Relaxed structures: Fm-3m K2O(110) on I-42d CuGaS2(110)

3 cells of K2O(110) on 2 of CuGaS2(110), with [1-1-2] along [1-10]; the film is strained by −3.2% and −4.6% in the plane and +3.7% along its normal. The learned potential PET-MAD placed the film on the substrate, for up to three pairs of terminations. DFT then relaxed up to 6 Å on each side of the interface, with the rest of the substrate held and the rest of the film rigid, and the same atoms of each slab alone.

The interface (24 Cu, 24 Ga, 54 K, 27 O and 48 S atoms), relaxed in r2SCAN+rVV10:
177
Lattice="4.3727 6.0972 0 -8.5019 6.0972 0 0 0 56" pbc="T T F"
S -3.189 2.337 6.905
S -5.254 8.434 6.905
S -7.486 5.406 7.229
S -1.048 5.406 7.229
Ga -5.573 6.471 7.75
Ga 0.864 6.471 7.75
Cu -1.369 3.237 7.758
Cu -3.434 9.334 7.758
Cu -6.149 8.968 8.926
Cu 0.289 8.968 8.926
S 0.088 2.283 9.137
S -4.242 5.25 9.104
S 2.195 5.25 9.104
Ga -2.126 6.092 9.102
Ga 4.312 6.092 9.102
S -1.976 8.38 9.137
S -3.174 2.287 10.971
Ga -1.013 3.061 10.981
S -7.455 5.346 10.988
S -1.018 5.346 10.988
Cu -5.294 6.093 10.966
Cu 1.143 6.093 10.966
S -5.239 8.384 10.971
Ga -3.078 9.158 10.981
Cu 0 0 12.857
S 0.029 2.285 12.859
Ga -4.251 3.049 12.857
Ga 2.186 3.049 12.857
S -4.22 5.337 12.855
S 2.218 5.337 12.855
Cu -2.065 6.097 12.857
S -2.035 8.382 12.859
S -3.187 2.288 14.734
Cu -1.032 3.049 14.733
S -1.003 5.334 14.731
Ga -5.283 6.097 14.733
Ga 1.154 6.097 14.733
S -5.252 8.385 14.734
Cu -3.097 9.146 14.733
S -3.067 11.431 14.731
Ga 0 0 16.608
S 0.031 2.288 16.607
Cu -4.251 3.049 16.608
Cu 2.186 3.049 16.608
S -4.221 5.334 16.61
S 2.216 5.334 16.61
Ga -2.065 6.097 16.608
S -2.033 8.385 16.607
Ga -1.032 3.049 18.484
S -7.438 5.337 18.486
S -1.001 5.337 18.486
Cu -5.283 6.097 18.484
Cu 1.154 6.097 18.484
S -5.254 8.382 18.483
S 1.183 8.382 18.483
Ga -3.097 9.146 18.484
Cu 0 0 20.36
S 0.029 2.285 20.362
Ga -4.251 3.049 20.36
Ga 2.186 3.049 20.36
S -4.22 5.337 20.358
S 2.218 5.337 20.358
Cu -2.065 6.097 20.36
S -2.035 8.382 20.362
S -3.187 2.288 22.238
Cu -1.032 3.049 22.236
S -1.003 5.334 22.234
Ga -5.283 6.097 22.236
Ga 1.154 6.097 22.236
S -5.252 8.385 22.238
Cu -3.097 9.146 22.236
S -3.067 11.431 22.234
Ga -0.007 0.045 24.071
S -0.004 2.322 24.116
Cu 2.159 3.058 24.117
S -4.19 5.285 24.085
S 2.229 5.341 24.11
Ga -2.059 6.109 24.091
S -2.028 8.391 24.099
Cu 0.151 9.089 24.201
S -7.374 5.338 25.906
S -0.903 5.342 25.934
Ga -3.159 9.142 25.946
Ga -1.134 3.041 25.995
Cu -5.16 6.072 25.983
S -5.289 8.346 25.977
Cu 1.308 6.077 26.08
S 1.103 8.375 26.179
Cu 3.823 6.169 27.143
Cu -2.384 6.406 27.178
S -0.058 2.193 27.809
S -4.178 5.407 27.924
S -2.143 8.55 27.898
S 2.116 5.128 27.996
Ga -6.288 8.94 27.982
Ga -4.266 3.197 28.174
K -6.788 5.724 29.151
K -0.333 6.265 29.562
O -5.898 8.193 29.59
O 0.351 8.82 29.878
K -3.606 7.158 30.24
K -1.946 1.397 30.291
K -5.012 10.466 30.597
K 0.438 3.307 30.653
O 1.325 5.48 31.29
K -3.008 4.018 32.205
K -1.435 8.996 32.259
O -2.59 6.633 32.637
K -7.217 7.085 32.716
O -3.504 10.7 32.706
O -0.884 2.531 32.767
K -4.429 8.336 33.048
K -0.344 5.226 33.069
K 2.739 6.14 33.172
O -4.578 3.536 35.039
K -6.663 5.033 35.029
K -3.789 5.993 34.994
K -2.451 2.144 35.09
K 0.407 3.055 35.101
K -1.035 7.217 35.141
O -5.924 7.663 35.083
O 1.159 5.642 35.281
K -5.207 10.212 35.28
K -3.173 4.09 37.449
K -0.252 5.109 37.449
K 2.576 6.122 37.449
K -7.377 7.141 37.449
K -4.55 8.155 37.449
K -1.628 9.173 37.449
O -1.023 2.565 37.452
O -2.399 6.629 37.452
O -3.776 10.694 37.452
K -2.438 2.06 39.769
K 0.39 3.074 39.769
O -4.586 3.581 39.772
K -6.736 5.106 39.769
O 1.163 5.613 39.772
K -3.815 6.125 39.769
K -0.987 7.139 39.769
O -5.962 7.646 39.772
K -5.191 10.19 39.769
O -1.023 2.565 42.093
K -3.173 4.09 42.09
K -0.252 5.109 42.089
K 2.576 6.122 42.09
O -2.399 6.629 42.093
K -7.377 7.141 42.089
K -4.55 8.155 42.09
K -1.628 9.173 42.089
O -3.776 10.694 42.093
K -2.438 2.06 44.41
K 0.39 3.074 44.41
O -4.586 3.581 44.413
K -6.736 5.106 44.41
O 1.163 5.613 44.413
K -3.815 6.125 44.41
K -0.987 7.139 44.41
O -5.962 7.646 44.413
K -5.191 10.19 44.41
K -3.166 4.091 46.702
K -0.259 5.103 46.701
K 2.583 6.123 46.702
K -7.385 7.135 46.701
K -4.542 8.156 46.702
K -1.636 9.167 46.701
O -1.026 2.563 46.834
O -2.403 6.628 46.834
O -3.779 10.693 46.834
O -4.585 3.576 48.832
O 1.164 5.609 48.832
O -5.962 7.641 48.832
K -2.493 2.028 49.112
K 0.459 3.1 49.112
K -6.667 5.132 49.112
K -3.869 6.093 49.112
K -0.917 7.165 49.112
K -5.246 10.158 49.112

The strained slab of Fm-3m K2O(110) alone (54 K and 27 O atoms), relaxed in r2SCAN+rVV10:
81
Lattice="4.3727 6.0972 0 -8.5019 6.0972 0 0 0 32" pbc="T T F"
K -2.497 2.03 6.664
K 0.455 3.103 6.67
K -6.671 5.135 6.67
K -3.874 6.095 6.664
K -0.922 7.168 6.67
K -5.25 10.16 6.664
O -4.589 3.58 6.957
O 1.16 5.613 6.957
O -5.965 7.645 6.957
O -1.029 2.565 8.94
O -2.406 6.63 8.94
O -3.782 10.694 8.94
K -3.168 4.092 9.081
K -0.261 5.106 9.083
K 2.581 6.124 9.081
K -7.387 7.138 9.083
K -4.545 8.157 9.081
K -1.638 9.171 9.083
K -2.442 2.06 11.357
K 0.383 3.075 11.358
O -4.594 3.583 11.416
K -6.742 5.108 11.358
O 1.155 5.615 11.416
K -3.819 6.125 11.357
K -0.993 7.14 11.358
O -5.97 7.648 11.416
K -5.195 10.19 11.357
O -1.032 2.566 13.675
K -3.183 4.091 13.672
K -0.261 5.11 13.672
K 2.566 6.124 13.672
O -2.409 6.631 13.675
K -7.387 7.142 13.672
K -4.559 8.156 13.672
K -1.638 9.175 13.672
O -3.785 10.696 13.675
K -2.448 2.061 15.992
K 0.38 3.075 15.992
O -4.595 3.582 15.995
K -6.745 5.108 15.992
O 1.154 5.615 15.995
K -3.824 6.126 15.992
K -0.996 7.14 15.992
O -5.972 7.647 15.995
K -5.2 10.191 15.992
O -1.032 2.566 18.316
K -3.183 4.091 18.313
K -0.261 5.11 18.313
K 2.566 6.124 18.313
O -2.409 6.631 18.316
K -7.387 7.142 18.313
K -4.559 8.156 18.313
K -1.638 9.175 18.313
O -3.785 10.696 18.316
K -2.448 2.061 20.633
K 0.38 3.075 20.633
O -4.595 3.582 20.636
K -6.745 5.108 20.633
O 1.154 5.615 20.636
K -3.824 6.126 20.633
K -0.996 7.14 20.633
O -5.972 7.647 20.636
K -5.2 10.191 20.633
K -3.175 4.092 22.925
K -0.269 5.104 22.924
K 2.574 6.125 22.925
K -7.394 7.136 22.924
K -4.552 8.157 22.925
K -1.645 9.169 22.924
O -1.036 2.564 23.058
O -2.412 6.629 23.058
O -3.789 10.694 23.058
O -4.595 3.578 25.055
O 1.154 5.61 25.055
O -5.971 7.643 25.055
K -2.503 2.03 25.335
K 0.449 3.101 25.336
K -6.676 5.134 25.336
K -3.879 6.095 25.335
K -0.927 7.166 25.336
K -5.255 10.159 25.335
